Relaxed structures from a DFT study of cyclo[CH2CHCHCHCHCH] adsorbed on Cu(111)

They can include metastable forms and reference structures, such as a clean host or a free molecule. Learned potentials proposed many of the starting structures, and made any amorphous part.

A slab (C6Cu64H7), relaxed in rev-vdW-DF2 with the first 32 atoms held:
77
Lattice="10.2041 0 0 -5.102 8.837 0 0 0 25" pbc="T T F"
Cu 1.276 0.736 6
Cu 3.826 0.736 6
Cu 6.378 0.736 6
Cu 8.929 0.736 6
Cu 0 2.946 6
Cu 2.551 2.946 6
Cu 5.102 2.946 6
Cu 7.653 2.946 6
Cu -1.276 5.155 6
Cu 1.275 5.155 6
Cu 3.826 5.155 6
Cu 6.378 5.155 6
Cu -2.551 7.364 6
Cu 0 7.364 6
Cu 2.551 7.364 6
Cu 5.102 7.364 6
Cu 0 0 8.083
Cu 2.551 0 8.083
Cu 5.102 0 8.083
Cu 7.653 0 8.083
Cu -1.276 2.209 8.083
Cu 1.275 2.209 8.083
Cu 3.826 2.209 8.083
Cu 6.378 2.209 8.083
Cu -2.551 4.418 8.083
Cu 0 4.418 8.083
Cu 2.551 4.418 8.083
Cu 5.102 4.418 8.083
Cu -3.827 6.628 8.083
Cu -1.276 6.628 8.083
Cu 1.276 6.628 8.083
Cu 3.826 6.628 8.083
Cu 5.064 1.491 10.136
Cu 7.623 1.493 10.136
Cu 6.342 3.708 10.123
Cu -2.587 5.906 10.131
Cu -0.033 5.901 10.136
Cu 2.516 5.904 10.137
Cu 5.069 5.906 10.132
Cu -1.314 8.118 10.134
Cu 1.242 8.118 10.143
Cu 3.798 8.12 10.136
Cu -0.021 1.51 10.204
Cu 2.5 1.506 10.198
Cu -1.29 3.687 10.164
Cu 1.241 3.673 10.21
Cu 3.774 3.691 10.16
Cu -3.865 8.137 10.157
Cu 3.822 0.733 12.172
Cu 8.841 0.728 12.17
Cu 6.333 0.751 12.21
Cu 5.093 2.97 12.171
Cu 7.571 2.969 12.17
Cu -1.335 5.2 12.19
Cu 1.232 5.202 12.172
Cu 3.796 5.198 12.187
Cu 6.331 5.181 12.2
Cu -2.587 7.366 12.186
Cu -0.041 7.381 12.207
Cu 2.499 7.381 12.206
Cu 5.044 7.364 12.187
Cu 1.227 0.706 12.284
Cu -0.106 3.01 12.347
Cu 2.57 3.006 12.336
C 1.203 1.115 14.443
H 3.378 1.251 14.514
H 9.239 1.337 14.512
C 2.445 1.826 14.456
C -0.012 1.877 14.453
C 2.494 3.229 14.485
C -0.007 3.28 14.495
H 1.281 5.028 14.643
H 1.179 0.056 14.71
H 3.46 3.693 14.705
H -0.954 3.78 14.721
C 1.259 3.971 14.955
H 1.264 3.987 16.071

A slab (C6Cu64H7), relaxed in rev-vdW-DF2 with the first 32 atoms held:
77
Lattice="10.2041 0 0 -5.102 8.837 0 0 0 25" pbc="T T F"
Cu 1.276 0.736 6
Cu 3.826 0.736 6
Cu 6.378 0.736 6
Cu 8.929 0.736 6
Cu 0 2.946 6
Cu 2.551 2.946 6
Cu 5.102 2.946 6
Cu 7.653 2.946 6
Cu -1.276 5.155 6
Cu 1.275 5.155 6
Cu 3.826 5.155 6
Cu 6.378 5.155 6
Cu -2.551 7.364 6
Cu 0 7.364 6
Cu 2.551 7.364 6
Cu 5.102 7.364 6
Cu 0 0 8.083
Cu 2.551 0 8.083
Cu 5.102 0 8.083
Cu 7.653 0 8.083
Cu -1.276 2.209 8.083
Cu 1.275 2.209 8.083
Cu 3.826 2.209 8.083
Cu 6.378 2.209 8.083
Cu -2.551 4.418 8.083
Cu 0 4.418 8.083
Cu 2.551 4.418 8.083
Cu 5.102 4.418 8.083
Cu -3.827 6.628 8.083
Cu -1.276 6.628 8.083
Cu 1.276 6.628 8.083
Cu 3.826 6.628 8.083
Cu -0.029 1.494 10.138
Cu 5.065 1.494 10.135
Cu 7.62 1.492 10.143
Cu -1.304 3.705 10.136
Cu 6.341 3.703 10.135
Cu -2.587 5.913 10.13
Cu -3.853 8.116 10.125
Cu -1.312 8.121 10.13
Cu 1.242 8.114 10.136
Cu 3.794 8.114 10.138
Cu 2.516 1.511 10.159
Cu 1.263 3.707 10.205
Cu 3.768 3.716 10.206
Cu -0.013 5.899 10.158
Cu 2.523 5.889 10.205
Cu 5.051 5.902 10.159
Cu 1.218 0.729 12.171
Cu 3.797 0.735 12.188
Cu 6.334 0.766 12.21
Cu 8.879 0.765 12.211
Cu -0.085 2.944 12.173
Cu 5.083 2.957 12.164
Cu 7.606 2.969 12.21
Cu -1.341 5.181 12.188
Cu 6.363 5.181 12.188
Cu -2.59 7.387 12.198
Cu -0.055 7.408 12.188
Cu 2.509 7.438 12.173
Cu 5.08 7.418 12.171
Cu 2.52 2.895 12.337
Cu 1.189 5.204 12.294
Cu 3.853 5.209 12.337
C 2.755 2.86 14.487
H 0.595 3.033 14.508
C 1.547 3.576 14.453
C 1.517 5.008 14.454
C 3.997 5.032 14.488
C 2.766 5.71 14.452
H 2.752 6.805 14.506
H 2.697 1.79 14.708
H 4.914 3.067 14.674
H 0.6 5.533 14.731
H 4.89 5.623 14.709
C 3.992 3.594 14.966
H 3.983 3.598 16.081
